Relaxed surfaces of Hg4CdTeSe4 (I-4m2)

Miller indices refer to the conventional cell with roughly a = 4.4 Å, c = 30.7 Å. A slab's termination, or an adsorbate's site, needn't be the most stable one. Unless it was free, the lattice is the bulk crystal's, which may come from another functional.

A (001) slab (2 Cd, 8 Hg, 8 Se and 2 Te atoms), relaxed in PBEsol with the first 10 atoms held:
20
Lattice="6.2074 0 0 0 6.2074 0 0 0 29.8328" pbc="T T F"
Se 4.656 1.552 11.722
Se 1.552 4.656 11.722
Cd 0 0 13.195
Cd 3.104 3.104 13.195
Se 1.552 1.552 14.669
Se 4.656 4.656 14.669
Hg 3.104 0 16.174
Hg 0 3.104 16.174
Se 4.656 1.552 17.686
Se 1.552 4.656 17.686
Hg 0 0 8.489
Se 1.725 1.724 8.633
Se 4.483 4.483 8.633
Hg 3.104 0 10.193
Hg 0 3.104 10.193
Hg 0 0 19.221
Hg 3.104 3.104 19.221
Te 1.852 1.252 20.972
Te 4.355 4.956 20.972
Hg 0 3.104 21.159

A (100) slab (5 Cd, 20 Hg, 20 Se and 5 Te atoms), relaxed in PBEsol:
50
Lattice="4.3893 0 0 0 30.9056 0 0 0 23.1586" pbc="T T F"
Te 2.195 7.665 6.81
Se 2.195 1.518 7.024
Se 2.195 26.521 7.01
Se 2.195 13.983 7.099
Se 2.195 19.888 7.085
Hg 0 25.289 7.645
Cd 0 0.363 7.76
Hg 0 6.32 7.759
Hg 0 12.794 7.794
Hg 0 18.715 7.809
Hg 2.195 9.192 9.113
Hg 2.195 2.87 9.269
Hg 2.195 21.37 9.254
Te 0 23.118 9.336
Hg 2.195 27.789 9.316
Se 0 10.729 9.378
Cd 2.195 15.269 9.381
Se 0 4.397 9.478
Se 0 16.757 9.511
Se 0 29.317 9.453
Se 2.195 1.459 11.579
Hg 0 6.051 11.579
Te 2.195 7.755 11.579
Hg 0 12.225 11.579
Se 2.195 13.766 11.579
Hg 0 18.45 11.579
Se 2.195 19.971 11.579
Hg 0 24.803 11.579
Se 2.195 26.343 11.579
Cd 0 30.875 11.579
Se 0 16.757 13.648
Se 0 4.397 13.681
Se 0 29.317 13.705
Se 0 10.729 13.78
Cd 2.195 15.269 13.777
Te 0 23.118 13.823
Hg 2.195 27.789 13.843
Hg 2.195 2.87 13.889
Hg 2.195 21.37 13.904
Hg 2.195 9.192 14.046
Hg 0 18.715 15.349
Cd 0 0.363 15.399
Hg 0 6.32 15.399
Hg 0 12.794 15.364
Hg 0 25.289 15.513
Se 2.195 1.518 16.134
Se 2.195 13.983 16.059
Se 2.195 19.888 16.074
Se 2.195 26.521 16.148
Te 2.195 7.665 16.349

A (112) slab (4 Cd, 16 Hg, 16 Se and 4 Te atoms), relaxed in PBEsol with the first 20 atoms held:
40
Lattice="6.2074 0 0 0 15.7614 0 0 0 28.4121" pbc="T T F"
Se 1.552 3.485 11.456
Hg 3.104 11.619 11.507
Te 4.656 6.658 12.093
Cd 0 14.539 12.093
Hg 3.104 1.698 12.68
Se 1.552 9.831 12.731
Hg 0 4.666 13.276
Se 4.656 12.789 13.325
Se 1.552 15.678 13.905
Hg 3.104 8.04 13.954
Se 4.656 2.874 14.499
Hg 0 11.007 14.55
Te 1.552 6.047 15.136
Cd 3.104 13.928 15.136
Hg 0 1.087 15.723
Se 4.656 9.22 15.774
Hg 3.104 4.054 16.319
Se 1.552 12.178 16.368
Se 4.656 15.067 16.948
Hg 0 7.429 16.997
Se 4.429 3.904 8.474
Hg 6.102 5.696 8.499
Te 1.722 7.544 8.8
Se 4.457 10.217 9.639
Hg 6.195 11.932 9.8
Hg 2.97 5.436 10.206
Hg 5.681 2.423 10.289
Se 1.726 13.581 10.279
Se 4.435 0.29 10.847
Hg 0.063 8.597 10.863
Se 1.33 2.511 17.548
Hg 3.076 10.327 17.589
Hg 2.571 0.382 18.119
Cd 6.152 13.228 18.182
Te 4.874 5.206 18.284
Hg 3.03 6.994 18.755
Se 1.335 8.785 18.898
Se 4.848 11.295 19.415
Cd 3.093 12.968 19.732
Se 1.344 14.666 19.953

A (1 1 10) slab (5 Cd, 20 Hg, 20 Se and 5 Te atoms), relaxed in PBEsol:
50
Lattice="6.2074 0 0 0 21.9001 0 0 0 23.3889" pbc="T T F"
Te 4.624 6.695 6.856
Se 4.618 1.961 7.073
Se 4.719 11.003 7.19
Se 4.618 15.359 7.287
Se 4.677 19.615 7.26
Hg 5.672 4.264 7.589
Hg 6.018 8.842 7.866
Hg 5.858 13.204 7.95
Cd 5.889 17.47 8.032
Hg 5.914 21.794 7.964
Hg 3.181 2.075 9.28
Te 1.632 4.401 9.334
Hg 3.313 6.671 9.307
Hg 3.297 10.992 9.38
Hg 3.246 19.622 9.447
Cd 3.217 15.287 9.503
Se 1.729 8.827 9.583
Se 1.685 13.131 9.577
Se 1.69 17.449 9.64
Se 1.676 21.779 9.626
Hg 0.044 4.451 11.613
Se 4.691 6.621 11.631
Te 4.661 2.153 11.694
Hg 0.025 8.787 11.652
Se 4.724 10.979 11.678
Cd 0.112 13.103 11.694
Se 4.724 15.226 11.711
Hg 0.025 17.419 11.737
Se 4.691 19.585 11.758
Hg 0.044 21.755 11.776
Se 1.69 8.757 13.748
Se 1.676 4.427 13.763
Se 1.685 13.075 13.812
Se 1.729 17.379 13.806
Hg 3.246 6.584 13.942
Cd 3.217 10.919 13.886
Hg 3.297 15.213 14.009
Hg 3.181 2.231 14.109
Hg 3.313 19.535 14.082
Te 1.632 21.805 14.055
Hg 5.914 4.411 15.425
Cd 5.889 8.735 15.357
Hg 5.858 13.002 15.439
Hg 6.018 17.363 15.523
Hg 5.672 0.042 15.8
Se 4.677 6.59 16.129
Se 4.618 10.846 16.101
Se 4.719 15.203 16.199
Se 4.618 2.345 16.316
Te 4.624 19.51 16.533

A (001) slab (2 Cd, 8 Hg, 8 Se and 2 Te atoms), relaxed in PBEsol with the first 10 atoms held:
20
Lattice="6.2074 0 0 0 6.2074 0 0 0 29.8328" pbc="T T F"
Se 4.656 1.552 11.642
Se 1.552 4.656 11.642
Hg 0 0 13.148
Hg 3.104 3.104 13.148
Se 1.552 1.552 14.659
Se 4.656 4.656 14.659
Hg 3.104 0 16.174
Hg 0 3.104 16.174
Te 4.656 1.552 17.895
Te 1.552 4.656 17.895
Hg 0 0 8.487
Se 1.726 1.726 8.62
Se 4.481 4.482 8.62
Cd 3.104 0 10.15
Cd 0 3.104 10.15
Hg 0 0 19.63
Hg 3.104 3.104 19.63
Se 1.725 1.379 21.208
Se 4.483 4.828 21.208
Hg 0 3.104 21.358

A (118) slab (10 Cd, 40 Hg, 40 Se and 10 Te atoms), relaxed in PBEsol with the first 38 atoms held:
100
Lattice="12.4149 0 0 3.1037 19.8221 0 0 0 26.4778" pbc="T T F"
Cd 3.104 12.047 11.212
Cd 9.311 12.047 11.212
Se 7.759 9.926 11.499
Se 13.967 9.926 11.499
Hg 3.104 7.78 11.766
Hg 9.311 7.78 11.766
Se 1.552 5.63 12.029
Se 7.759 5.63 12.029
Hg 3.104 3.477 12.29
Hg 9.311 3.477 12.29
Te 1.552 1.164 12.422
Te 7.759 1.164 12.422
Hg 6.207 18.672 12.554
Hg 12.415 18.672 12.554
Se 4.656 16.519 12.814
Se 10.863 16.519 12.814
Hg 6.207 14.369 13.078
Hg 12.415 14.369 13.078
Se 4.656 12.223 13.345
Se 10.863 12.223 13.345
Cd 6.207 10.103 13.632
Cd 12.415 10.103 13.632
Se 4.656 7.982 13.919
Se 10.863 7.982 13.919
Hg 6.207 5.837 14.186
Hg 12.415 5.837 14.186
Se 4.656 3.686 14.449
Se 10.863 3.686 14.449
Hg 6.207 1.533 14.709
Hg 12.415 1.533 14.709
Te 7.759 19.042 14.841
Te 13.967 19.042 14.841
Hg 3.104 16.728 14.973
Hg 9.311 16.728 14.973
Se 7.759 14.575 15.234
Se 13.967 14.575 15.234
Hg 3.104 12.425 15.497
Hg 9.311 12.425 15.497
Te 1.274 5.041 7.264
Te 7.644 5.156 7.293
Se 2.151 9.926 7.333
Hg 2.25 7.494 7.653
Se 7.613 0.54 7.832
Se 1.437 0.618 7.837
Hg 8.742 2.788 8.287
Hg 2.622 2.865 8.33
Se 4.615 16.123 8.348
Se 10.801 16.175 8.323
Hg 9.522 6.6 8.401
Hg 5.784 18.385 8.8
Hg 12.055 18.383 8.853
Hg 12.744 10.401 9.005
Se 10.689 11.92 8.972
Se 4.508 11.961 8.972
Cd 5.826 14.112 9.432
Cd 11.948 14.124 9.367
Se 4.561 7.558 9.532
Hg 12.57 5.526 9.783
Hg 6.298 5.62 9.782
Se 11.144 7.84 9.772
Hg 5.669 9.884 9.877
Te 4.733 3.237 10.02
Te 10.872 3.224 9.988
Hg 6.225 0.87 10.07
Hg 12.453 0.907 10.061
Se 7.808 18.519 10.426
Hg 3.205 16.311 10.544
Hg 9.417 16.382 10.532
Se 14.063 18.52 10.462
Se 13.999 14.217 10.948
Se 7.86 14.247 11
Se 13.989 10.244 15.741
Se 7.76 10.262 15.736
Cd 3.148 8.146 16.116
Cd 9.338 8.176 16.101
Se 7.887 5.956 16.249
Se 1.589 5.996 16.302
Hg 9.3 3.64 16.614
Hg 3.157 3.798 16.625
Hg 11.798 19.183 16.572
Se 1.782 1.484 16.749
Hg 5.756 14.641 16.889
Hg 11.949 14.774 16.868
Se 7.618 1.719 16.966
Hg 5.715 10.384 17.346
Hg 11.953 10.497 17.322
Hg 6.544 18.613 17.438
Te 4.41 16.943 17.485
Te 10.536 16.991 17.543
Cd 5.858 6.161 17.785
Cd 11.949 6.336 17.83
Se 4.473 12.589 17.77
Se 10.684 12.674 17.752
Hg 12.509 2.778 17.962
Se 4.546 8.303 18.325
Se 10.682 8.472 18.334
Hg 5.148 1.899 18.764
Se 10.764 4.233 18.848
Se 4.429 4.287 18.894
Se 8.317 19.302 19.122

A (118) slab (10 Cd, 40 Hg, 40 Se and 10 Te atoms), relaxed in PBEsol with the first 38 atoms held:
100
Lattice="12.4149 0 0 3.1037 19.8221 0 0 0 26.4778" pbc="T T F"
Se 4.656 11.87 11.106
Se 10.863 11.87 11.106
Hg 6.207 9.724 11.373
Hg 12.415 9.724 11.373
Se 4.656 7.574 11.636
Se 10.863 7.574 11.636
Hg 6.207 5.421 11.897
Hg 12.415 5.421 11.897
Te 4.656 3.107 12.029
Te 10.863 3.107 12.029
Hg 6.207 0.794 12.161
Hg 12.415 0.794 12.161
Se 7.759 18.463 12.422
Se 13.967 18.463 12.422
Hg 3.104 16.313 12.685
Hg 9.311 16.313 12.685
Se 7.759 14.167 12.952
Se 13.967 14.167 12.952
Cd 3.104 12.047 13.239
Cd 9.311 12.047 13.239
Se 7.759 9.926 13.526
Se 13.967 9.926 13.526
Hg 3.104 7.78 13.793
Hg 9.311 7.78 13.793
Se 1.552 5.63 14.056
Se 7.759 5.63 14.056
Hg 3.104 3.477 14.317
Hg 9.311 3.477 14.317
Te 1.552 1.164 14.449
Te 7.759 1.164 14.449
Hg 6.207 18.672 14.581
Hg 12.415 18.672 14.581
Se 4.656 16.519 14.841
Se 10.863 16.519 14.841
Hg 6.207 14.369 15.105
Hg 12.415 14.369 15.105
Se 4.656 12.223 15.371
Se 10.863 12.223 15.371
Te 11.335 7.389 7.075
Se 4.47 2.304 7.516
Se 10.567 2.382 7.477
Hg 11.297 4.793 7.512
Se 7.664 17.918 7.957
Se 13.917 18.073 7.953
Hg 6.109 3.921 8.354
Hg 5.814 0.249 8.515
Hg 12.04 0.475 8.505
Se 7.61 13.804 8.54
Se 13.827 13.834 8.532
Cd 8.933 15.942 9.034
Cd 2.684 16.018 8.985
Se 7.631 9.482 9.14
Se 13.764 9.539 9.071
Hg 9.743 7.987 9.165
Te 1.379 5.151 9.418
Hg 8.788 11.746 9.504
Hg 2.591 11.75 9.5
Te 7.869 5.418 9.584
Hg 3.029 2.998 9.733
Hg 9.282 2.977 9.735
Hg 2.661 7.532 9.963
Se 1.652 0.653 10.074
Se 7.833 0.665 10.059
Hg 6.276 18.263 10.168
Hg 12.518 18.309 10.152
Se 4.709 16.137 10.576
Se 10.954 16.161 10.6
Cd 6.23 13.971 10.764
Cd 12.454 13.965 10.76
Cd 6.254 10.145 15.722
Cd 12.432 10.107 15.709
Se 10.941 7.919 15.894
Se 4.722 7.97 15.886
Hg 6.275 5.834 16.306
Hg 12.52 5.784 16.331
Se 4.76 3.619 16.402
Se 10.932 3.61 16.421
Hg 8.868 16.587 16.51
Hg 6.138 1.278 16.744
Hg 12.379 1.299 16.739
Te 14.084 18.669 16.889
Hg 2.577 12.29 16.982
Hg 8.804 12.396 16.969
Te 7.578 18.959 17.061
Se 13.847 14.568 17.335
Hg 3.53 16.084 17.311
Se 7.547 14.589 17.409
Cd 2.695 8.054 17.474
Cd 8.923 8.168 17.464
Se 13.815 10.227 17.938
Se 7.624 10.318 17.947
Hg 2.735 3.781 17.971
Hg 8.91 4.026 17.966
Hg 9.221 0.343 18.121
Se 1.513 6.012 18.524
Se 7.655 6.178 18.522
Se 1.249 1.888 18.999
Se 7.583 1.96 18.963
Hg 5.076 19.296 18.963
Te 5.106 16.702 19.409
